Relaxed crystal structures

ErFe3(BO3)4 (R32), relaxed in PBE:
{"group": "R32", "cell": {"a": 9.599, "c": 7.649}, "sites": [["Er", "3a", 0, 0, 0], ["Fe", "9d", 0.4529, 0, 0], ["B", "3b", 0, 0, 0.5], ["B", "9e", 0.5487, 0, 0.5], ["O", "9e", 0.144, 0, 0.5], ["O", "9e", 0.4049, 0, 0.5], ["O", "18f", 0.0216, 0.8144, 0.1794]]}

ErAl3(BO3)4 (R32), relaxed in PBE:
{"group": "R32", "cell": {"a": 9.346, "c": 7.293}, "sites": [["Er", "3a", 0, 0, 0], ["Al", "9d", 0.4451, 0, 0], ["B", "3b", 0, 0, 0.5], ["B", "9e", 0.5559, 0, 0.5], ["O", "9e", 0.1486, 0, 0.5], ["O", "9e", 0.4077, 0, 0.5], ["O", "18f", 0.0319, 0.8168, 0.1867]]}

NdAl3(BO3)4 (R32), relaxed in PBE:
{"group": "R32", "cell": {"a": 9.412, "c": 7.402}, "sites": [["Nd", "3a", 0, 0, 0], ["Al", "9d", 0.4445, 0, 0], ["B", "3b", 0, 0, 0.5], ["B", "9e", 0.5581, 0, 0.5], ["O", "9e", 0.1485, 0, 0.5], ["O", "9e", 0.4095, 0, 0.5], ["O", "18f", 0.0329, 0.8134, 0.1926]]}

NdSc3(BO3)4 (R32), relaxed in PBE:
{"group": "R32", "cell": {"a": 9.861, "c": 8.021}, "sites": [["Nd", "3a", 0, 0, 0], ["Sc", "9d", 0.4529, 0, 0], ["B", "3b", 0, 0, 0.5], ["B", "9e", 0.5484, 0, 0.5], ["O", "9e", 0.1406, 0, 0.5], ["O", "9e", 0.408, 0, 0.5], ["O", "18f", 0.0188, 0.809, 0.18]]}

Sc3Al(BO3)4 (R32), relaxed in PBE:
{"group": "R32", "cell": {"a": 9.622, "c": 7.809}, "sites": [["Al", "3a", 0, 0, 0], ["Sc", "9d", 0.4624, 0, 0], ["B", "3b", 0, 0, 0.5], ["B", "9e", 0.534, 0, 0.5], ["O", "9e", 0.1415, 0, 0.5], ["O", "9e", 0.3933, 0, 0.5], ["O", "18f", 0.0075, 0.8181, 0.1638]]}

LuSc3(BO3)4 (R32), relaxed in PBE:
{"group": "R32", "cell": {"a": 9.483, "c": 8.273}, "sites": [["Lu", "3a", 0, 0, 0], ["Sc", "9d", 0.5019, 0, 0], ["B", "3b", 0, 0, 0.5], ["B", "9e", 0.4956, 0, 0.5], ["O", "9e", 0.1462, 0, 0.5], ["O", "9e", 0.6418, 0, 0.5], ["O", "18f", 0.4944, 0.1449, 0.5057]]}

ScBO3 (R32), relaxed in PBE:
{"group": "R32", "cell": {"a": 4.7, "c": 8.174}, "sites": [["Sc", "3a", 0, 0, 0], ["B", "3b", 0, 0, 0.5], ["O", "9e", 0.2943, 0, 0.5]]}

Sc3Ti(BO3)4 (R32), relaxed in PBE:
{"group": "R32", "cell": {"a": 9.352, "c": 8.144}, "sites": [["Ti", "3a", 0, 0, 0], ["Sc", "9d", 0.4981, 0, 0], ["B", "3b", 0, 0, 0.5], ["B", "9e", 0.5052, 0, 0.5], ["O", "9e", 0.1476, 0, 0.5], ["O", "9e", 0.6527, 0, 0.5], ["O", "18f", 0.5053, 0.1481, 0.4982]]}

Sc3Zr(BO3)4 (R32), relaxed in PBE:
{"group": "R32", "cell": {"a": 9.444, "c": 8.25}, "sites": [["Zr", "3a", 0, 0, 0], ["Sc", "9d", 0.501, 0, 0], ["B", "3b", 0, 0, 0.5], ["B", "9e", 0.5001, 0, 0.5], ["O", "9e", 0.1468, 0, 0.5], ["O", "9e", 0.646, 0, 0.5], ["O", "18f", 0.4996, 0.147, 0.4997]]}

YAl3(BO3)4 (R32), relaxed in PBE:
{"group": "R32", "cell": {"a": 9.359, "c": 7.314}, "sites": [["Y", "3a", 0, 0, 0], ["Al", "9d", 0.4449, 0, 0], ["B", "3b", 0, 0, 0.5], ["B", "9e", 0.5564, 0, 0.5], ["O", "9e", 0.1486, 0, 0.5], ["O", "9e", 0.4081, 0, 0.5], ["O", "18f", 0.0322, 0.8161, 0.1878]]}

Sc3Al(BO3)4 (R32), relaxed in PBE:
{"group": "R32", "cell": {"a": 9.276, "c": 8.018}, "sites": [["Al", "3a", 0, 0, 0], ["Sc", "9d", 0.495, 0, 0], ["B", "3b", 0, 0, 0.5], ["B", "9e", 0.5103, 0, 0.5], ["O", "9e", 0.1484, 0, 0.5], ["O", "9e", 0.6591, 0, 0.5], ["O", "18f", 0.5127, 0.1502, 0.4894]]}

TbAl3(BO3)4 (R32), relaxed in PBE:
{"group": "R32", "cell": {"a": 9.366, "c": 7.325}, "sites": [["Tb", "3a", 0, 0, 0], ["Al", "9d", 0.4449, 0, 0], ["B", "3b", 0, 0, 0.5], ["B", "9e", 0.5566, 0, 0.5], ["O", "9e", 0.1486, 0, 0.5], ["O", "9e", 0.4083, 0, 0.5], ["O", "18f", 0.0323, 0.8157, 0.1885]]}

HoAl3(BO3)4 (R32), relaxed in PBE:
{"group": "R32", "cell": {"a": 9.352, "c": 7.302}, "sites": [["Ho", "3a", 0, 0, 0], ["Al", "9d", 0.445, 0, 0], ["B", "3b", 0, 0, 0.5], ["B", "9e", 0.5561, 0, 0.5], ["O", "9e", 0.1486, 0, 0.5], ["O", "9e", 0.4079, 0, 0.5], ["O", "18f", 0.032, 0.8164, 0.1872]]}
